Relaxed surfaces of CuLiTeSeCs2 (P4/nmm)

Miller indices refer to the conventional cell with roughly a = 4.7 Å, c = 16.2 Å. A slab's termination, or an adsorbate's site, needn't be the most stable one. Unless it was free, the lattice is the bulk crystal's, which may come from another functional.

A (001) slab (4 Cs, 2 Cu, 2 Li, 2 Se and 2 Te atoms), relaxed in r2SCAN+rVV10 with the first 4 atoms held:
12
Lattice="4.6685 0 0 0 4.6685 0 0 0 30.1558" pbc="T T F"
Te 3.501 3.501 12.493
Cs 1.167 1.167 14.048
Cs 3.501 3.501 16.579
Se 1.167 1.167 17.962
Cs 3.501 3.501 8.207
Te 1.167 1.167 9.755
Cu 3.501 1.167 11.123
Cu 1.167 3.501 11.123
Li 3.501 1.167 19.27
Li 1.167 3.501 19.27
Se 3.501 3.501 20.577
Cs 1.167 1.167 21.969

A (111) slab (16 Cs, 8 Cu, 8 Li, 8 Se and 8 Te atoms), relaxed in r2SCAN+rVV10 with the first 18 atoms held:
48
Lattice="6.6023 0 0 3.3011 16.6377 0 0 0 29.322" pbc="T T F"
Cs 3.301 12.129 12.462
Te 6.602 13.654 12.771
Li 1.651 6.681 13.043
Li 4.952 6.681 13.043
Te 3.301 16.347 13.316
Cs 3.301 1.233 13.624
Cs 6.602 3.714 14.127
Se 3.301 5.07 14.401
Cu 4.952 14.673 14.661
Cu 8.253 14.673 14.661
Se 6.602 7.638 14.921
Cs 3.301 8.994 15.195
Cs 6.602 11.474 15.698
Te 3.301 12.999 16.006
Li 1.651 6.026 16.279
Li 4.952 6.026 16.279
Te 6.602 15.692 16.551
Cs 6.602 0.578 16.86
Cs 3.463 10.217 8.241
Se 6.73 9.194 8.809
Cs 6.974 12.879 9.004
Cs 0.524 2.24 9.088
Te 3.656 14.295 9.235
Cu 5.468 15.892 9.614
Te 3.962 0.835 9.929
Li 5.349 7.589 10.114
Li 8.053 7.582 10.122
Cs 3.421 4.488 10.828
Cu 9.14 15.925 10.893
Se 6.684 5.707 11.175
Se 3.378 8.275 11.609
Cu 4.735 15.002 11.735
Cs 6.637 9.864 12.18
Cs 3.266 2.844 17.142
Cu 8.469 14.343 17.587
Se 6.525 4.433 17.713
Se 3.22 7.001 18.147
Cu 4.064 13.421 18.429
Cs 6.482 8.22 18.494
Li 1.85 5.126 19.2
Li 4.555 5.119 19.209
Te 5.941 11.873 19.393
Cu 7.736 13.454 19.708
Te 9.549 15.05 20.087
Cs 2.777 10.467 20.234
Cs 6.231 16.466 20.318
Se 3.173 3.514 20.513
Cs 6.44 2.491 21.082

A (113) slab (16 Cs, 8 Cu, 8 Li, 8 Se and 8 Te atoms), relaxed in r2SCAN+rVV10 with the first 18 atoms held:
48
Lattice="6.6023 0 0 3.3011 19.0786 0 0 0 27.6836" pbc="T T F"
Cs 3.301 19.012 11.819
Se 6.602 7.232 12.389
Te 6.602 13.62 12.407
Cs 3.301 2.096 13.133
Li 1.651 5.255 13.12
Li 4.952 5.255 13.12
Cs 3.301 8.414 13.107
Te 3.301 15.969 13.833
Se 6.602 3.279 13.85
Cs 6.602 10.578 14.421
Cu 4.952 13.938 14.531
Cu 8.253 13.938 14.531
Cs 6.602 17.298 14.64
Se 3.301 5.519 15.211
Te 3.301 11.907 15.228
Li 1.651 3.542 15.941
Li 4.952 3.542 15.941
Cs 6.602 6.701 15.929
Cs 6.602 15.198 7.748
Te 3.301 18.82 8.111
Cs 3.301 1.256 8.356
Te 3.301 14.786 9.46
Cu 4.54 17.063 9.576
Cu 8.665 17.063 9.576
Se 3.301 8.823 9.72
Cs 6.602 10.147 9.724
Cs 6.602 3.73 10.229
Li 1.913 6.959 10.566
Li 4.689 6.959 10.566
Se 3.301 4.874 11.03
Te 6.602 17.588 10.969
Cs 3.301 12.005 11.579
Cu 4.751 15.482 11.631
Cu 8.454 15.482 11.631
Cs 6.602 0.231 15.695
Cu 5.316 12.394 16.722
Cu 7.889 12.394 16.722
Te 6.602 14.602 16.697
Se 3.301 1.571 16.752
Cs 3.301 9.267 17.878
Se 6.602 3.781 17.958
Cs 3.301 15.237 17.985
Te 6.602 10.634 18.115
Li 1.343 1.68 18.374
Li 5.259 1.68 18.374
Cs 3.301 4.833 18.803
Se 3.301 18.789 19.068
Cs 6.602 17.691 19.292

A (100) slab (12 Cs, 6 Cu, 6 Li, 6 Se and 6 Te atoms), relaxed in r2SCAN+rVV10 with the first 12 atoms held:
36
Lattice="4.6685 0 0 0 16.3069 0 0 0 28.0513" pbc="T T F"
Cu 1.167 0 12.859
Te 3.501 1.374 12.859
Cs 3.501 5.46 12.859
Li 1.167 8.153 12.859
Se 3.501 9.464 12.859
Cs 3.501 13.378 12.859
Cu 3.501 0 15.193
Cs 1.167 2.929 15.193
Se 1.167 6.843 15.193
Li 3.501 8.153 15.193
Cs 1.167 10.847 15.193
Te 1.167 14.933 15.193
Cs 3.501 13.909 7.764
Cs 3.501 5.786 7.913
Te 3.501 1.451 8.146
Se 3.501 9.492 8.314
Li 1.167 8.624 8.541
Cu 1.167 0.46 8.903
Cu 3.501 0.19 10.456
Se 1.167 6.805 10.457
Li 3.501 8.208 10.541
Cs 1.167 3.145 10.594
Cs 1.167 11.013 10.56
Te 1.167 14.84 10.557
Te 3.501 1.467 17.495
Cs 3.501 5.294 17.491
Li 1.167 8.099 17.511
Cs 3.501 13.162 17.458
Se 3.501 9.502 17.595
Cu 1.167 16.117 17.595
Cu 3.501 15.847 19.149
Li 3.501 7.683 19.51
Se 1.167 6.815 19.738
Te 1.167 14.856 19.905
Cs 1.167 10.521 20.138
Cs 1.167 2.398 20.288

A (112) slab (16 Cs, 8 Cu, 8 Li, 8 Se and 8 Te atoms), relaxed in r2SCAN+rVV10 with the first 20 atoms held:
48
Lattice="6.6023 0 0 0 17.5928 0 0 0 27.636" pbc="T T F"
Cs 0 8.196 11.769
Cs 3.301 17.211 11.857
Li 1.651 5.08 12.288
Li 4.952 5.08 12.288
Cu 1.651 13.876 12.288
Cu 4.952 13.876 12.288
Cs 3.301 10.542 12.719
Cs 0 1.964 12.807
Se 3.301 3.246 13.326
Te 0 11.983 13.302
Se 0 5.675 14.31
Te 3.301 14.53 14.334
Cs 3.301 6.957 14.829
Cs 0 15.972 14.917
Li 1.651 3.841 15.348
Li 4.952 3.841 15.348
Cu 1.651 12.637 15.348
Cu 4.952 12.637 15.348
Cs 0 9.303 15.779
Cs 3.301 0.725 15.867
Cs 0 0.409 8.092
Cs 3.301 9.288 8.11
Te 3.301 16.603 8.245
Se 0 8.146 8.389
Cs 0 11.915 9.157
Li 1.365 6.341 9.437
Li 5.237 6.341 9.437
Cs 3.301 3.111 9.652
Cu 2.024 15.035 9.853
Cu 4.578 15.035 9.853
Te 3.301 12.857 10.244
Se 0 4.363 10.279
Se 3.301 6.809 11.064
Te 0 15.752 11.219
Te 3.301 10.762 16.417
Se 0 2.112 16.572
Se 3.301 4.558 17.357
Te 0 13.657 17.392
Cu 1.277 11.479 17.783
Cu 5.325 11.479 17.783
Cs 0 5.809 17.984
Li 1.936 2.579 18.199
Li 4.666 2.579 18.199
Cs 3.301 14.598 18.478
Se 3.301 0.775 19.247
Te 0 9.91 19.391
Cs 3.301 8.512 19.544
Cs 0 17.226 19.526

A (111) slab (16 Cs, 8 Cu, 8 Li, 8 Se and 8 Te atoms), relaxed in r2SCAN+rVV10 with the first 18 atoms held:
48
Lattice="6.6023 0 0 3.3011 16.6377 0 0 0 29.0621" pbc="T T F"
Cs 3.301 12.129 12.462
Te 6.602 13.654 12.771
Li 1.651 6.681 13.043
Li 4.952 6.681 13.043
Te 3.301 16.347 13.316
Cs 3.301 1.233 13.624
Cs 6.602 3.714 14.127
Se 3.301 5.07 14.401
Cu 4.952 14.673 14.661
Cu 8.253 14.673 14.661
Se 6.602 7.638 14.921
Cs 3.301 8.994 15.195
Cs 6.602 11.474 15.698
Te 3.301 12.999 16.006
Li 1.651 6.026 16.279
Li 4.952 6.026 16.279
Te 6.602 15.692 16.551
Cs 6.602 0.578 16.86
Cs 3.301 10.068 8.148
Te 3.301 1.258 8.783
Se 6.602 9.245 8.796
Cs 6.602 12.788 8.925
Te 3.301 14.469 9.518
Cu 5.317 15.972 9.565
Cu 7.888 15.972 9.565
Li 5.259 7.617 10.107
Li 7.946 7.617 10.107
Cs 6.602 2.185 10.16
Cs 3.301 4.589 10.758
Se 6.602 5.758 11.168
Se 3.301 8.29 11.541
Cu 4.733 15.011 11.738
Cu 8.471 15.011 11.738
Cs 6.602 9.825 12.231
Cs 3.301 2.806 17.196
Se 6.602 4.422 17.632
Cu 4.972 14.003 18.006
Cu 8.232 14.003 18.006
Se 3.301 6.968 18.074
Cs 6.602 8.366 18.608
Te 6.602 12.272 19.094
Li 1.944 5.115 19.181
Li 4.659 5.115 19.181
Te 3.301 15.162 19.66
Cs 3.301 11.546 20.264
Se 3.301 3.487 20.484
Cs 6.602 16.043 20.638
Cs 6.602 2.362 20.931

A (102) slab (12 Cs, 6 Cu, 6 Li, 6 Se and 6 Te atoms), relaxed in r2SCAN+rVV10:
36
Lattice="4.6685 0 0 0 18.7908 0 0 0 27.8833" pbc="T T F"
Cs 3.501 17.928 8.003
Cs 3.501 7.814 8.237
Te 1.167 15.227 8.973
Cu 3.501 13.894 9.11
Li 3.501 4.156 9.196
Se 1.167 5.469 9.458
Cu 1.167 12.713 9.604
Te 3.501 11.487 10.015
Se 3.501 1.901 10.254
Li 1.167 2.99 10.775
Cs 1.167 9.083 11.432
Cs 1.167 18.334 11.601
Cs 3.501 14.846 12.203
Cs 3.501 5.441 12.317
Cu 3.501 11.372 12.836
Li 3.501 1.888 12.924
Se 1.167 3.024 13.581
Te 1.167 12.37 13.681
Te 3.501 8.973 14.202
Se 3.501 18.32 14.303
Li 1.167 0.664 14.959
Cu 1.167 9.971 15.047
Cs 1.167 15.903 15.566
Cs 1.167 6.498 15.68
Cs 3.501 3.009 16.283
Cs 3.501 12.26 16.451
Li 3.501 18.354 17.108
Se 1.167 0.651 17.63
Te 1.167 9.856 17.869
Cu 3.501 8.63 18.28
Se 3.501 15.875 18.426
Li 1.167 17.188 18.687
Cu 1.167 7.449 18.773
Te 3.501 6.116 18.911
Cs 1.167 13.529 19.646
Cs 1.167 3.415 19.88
